Relaxed structures: Cmcm NiB(010) on I41md TaP(001)

5 cells of NiB(010) on 4 of TaP(001), with [10-2] along [010]; the film is strained by +2.1% and +0.3% in the plane and −0.7% along its normal. The learned potential PET-MAD placed the film on the substrate, for up to three pairs of terminations. DFT then relaxed up to 6 Å on each side of the interface, with the rest of the substrate held and the rest of the film rigid, and the same atoms of each slab alone.

The interface (30 B, 30 Ni, 20 P and 20 Ta atoms), relaxed in r2SCAN+rVV10:
100
Lattice="6.6354 0 0 0 6.6354 0 0 0 38.4" pbc="T T F"
P 1.663 1.647 7.512
P 4.98 1.647 7.512
P 1.663 4.965 7.512
P 4.98 4.965 7.512
Ta 0.007 3.304 8.427
Ta 3.325 3.304 8.427
Ta 0.007 6.622 8.427
Ta 3.325 6.622 8.427
P 0.003 1.648 10.366
P 3.32 1.648 10.366
P 0.003 4.966 10.366
P 3.32 4.966 10.366
Ta 1.66 3.307 11.332
Ta 4.978 3.307 11.332
Ta 1.66 6.625 11.332
Ta 4.978 6.625 11.332
P 0 0 13.207
P 3.318 0 13.207
P 0 3.318 13.207
P 3.318 3.318 13.207
Ta 1.659 1.659 14.151
Ta 4.976 1.659 14.151
Ta 1.659 4.976 14.151
Ta 4.976 4.976 14.151
P 1.649 0.009 16.036
P 4.964 0.005 16.041
P 1.647 3.32 16.04
P 4.967 3.32 16.036
Ta 3.309 1.67 16.996
Ta 6.619 1.663 16.988
Ta 3.304 4.981 16.973
Ta 6.622 4.981 16.973
P 1.629 1.665 18.873
P 4.974 1.709 18.916
P 1.662 5.042 18.862
P 4.936 4.968 18.879
Ta 3.268 0.077 19.83
Ta 0.097 3.369 19.797
Ta 3.272 3.374 19.82
Ta 6.55 6.558 19.787
Ni 1.84 4.995 21.65
Ni 0.72 1.014 21.859
Ni 3.288 2.091 21.944
Ni 4.634 6.228 21.901
Ni 5.675 3.411 21.962
B 1.211 3.003 22.097
B 3.804 4.185 22.221
B 6.529 5.548 22.185
B 2.628 0.198 22.297
B 5.263 1.469 22.345
B 2.505 3.552 23.249
B 6.578 2.229 23.343
B 5.194 4.861 23.31
B 1.246 6.192 23.286
B 3.923 0.816 23.407
Ni 0.565 4.225 23.84
Ni 5.932 0.209 23.924
Ni 1.894 1.556 23.93
Ni 3.215 5.487 23.881
Ni 4.498 2.849 23.969
Ni 3.888 0.861 25.41
Ni 6.546 2.223 25.385
Ni 2.524 3.539 25.375
Ni 5.217 4.851 25.381
Ni 1.244 6.178 25.379
B 0.564 4.202 25.944
B 5.882 0.211 25.967
B 1.89 1.547 25.965
B 4.542 2.873 25.976
B 3.222 5.512 25.951
B 0.566 0.877 26.954
B 3.22 2.204 26.954
B 5.875 3.531 26.954
B 1.893 4.858 26.954
B 4.548 6.185 26.954
Ni 2.555 0.215 27.51
Ni 5.209 1.542 27.51
Ni 1.228 2.869 27.51
Ni 3.882 4.196 27.51
Ni 6.536 5.523 27.51
Ni 0.564 0.878 28.987
Ni 3.219 2.205 28.987
Ni 5.873 3.532 28.987
Ni 1.892 4.859 28.987
Ni 4.546 6.186 28.987
B 2.556 0.215 29.592
B 5.21 1.542 29.592
B 1.229 2.869 29.592
B 3.883 4.197 29.592
B 6.537 5.524 29.592
B 3.883 0.878 30.605
B 6.537 2.205 30.605
B 2.556 3.532 30.605
B 5.21 4.859 30.605
B 1.229 6.186 30.605
Ni 5.872 0.216 31.004
Ni 1.891 1.543 31.004
Ni 4.545 2.87 31.004
Ni 0.564 4.197 31.004
Ni 3.218 5.524 31.004

The strained slab of Cmcm NiB(010) alone (30 B and 30 Ni atoms), relaxed in r2SCAN+rVV10:
60
Lattice="6.6354 0 0 0 6.6354 0 0 0 22.4" pbc="T T F"
Ni 0.538 0.904 6.653
Ni 3.192 2.231 6.653
Ni 5.846 3.558 6.653
Ni 1.865 4.885 6.653
Ni 4.519 6.212 6.653
B 2.529 0.24 7.029
B 5.183 1.567 7.029
B 1.202 2.894 7.029
B 3.856 4.221 7.029
B 6.51 5.548 7.029
B 3.855 0.904 8.043
B 6.51 2.231 8.043
B 2.528 3.558 8.043
B 5.182 4.885 8.043
B 1.201 6.212 8.043
Ni 5.846 0.24 8.666
Ni 1.865 1.567 8.666
Ni 4.519 2.894 8.666
Ni 0.538 4.221 8.666
Ni 3.192 5.548 8.666
Ni 3.856 0.903 10.129
Ni 6.51 2.23 10.129
Ni 2.529 3.557 10.129
Ni 5.183 4.885 10.129
Ni 1.202 6.212 10.129
B 5.846 0.24 10.705
B 1.865 1.567 10.705
B 4.519 2.894 10.705
B 0.538 4.221 10.705
B 3.192 5.548 10.705
B 0.538 0.903 11.696
B 3.193 2.23 11.696
B 5.847 3.557 11.696
B 1.865 4.884 11.696
B 4.52 6.211 11.696
Ni 2.527 0.24 12.252
Ni 5.181 1.567 12.252
Ni 1.2 2.895 12.252
Ni 3.854 4.222 12.252
Ni 6.508 5.549 12.252
Ni 0.537 0.904 13.729
Ni 3.191 2.231 13.729
Ni 5.845 3.558 13.729
Ni 1.864 4.885 13.729
Ni 4.518 6.212 13.729
B 2.528 0.241 14.334
B 5.182 1.568 14.334
B 1.201 2.895 14.334
B 3.855 4.222 14.334
B 6.509 5.549 14.334
B 3.855 0.903 15.347
B 6.509 2.23 15.347
B 2.528 3.558 15.347
B 5.182 4.885 15.347
B 1.201 6.212 15.347
Ni 5.844 0.242 15.746
Ni 1.863 1.569 15.746
Ni 4.517 2.896 15.746
Ni 0.536 4.223 15.746
Ni 3.19 5.55 15.746
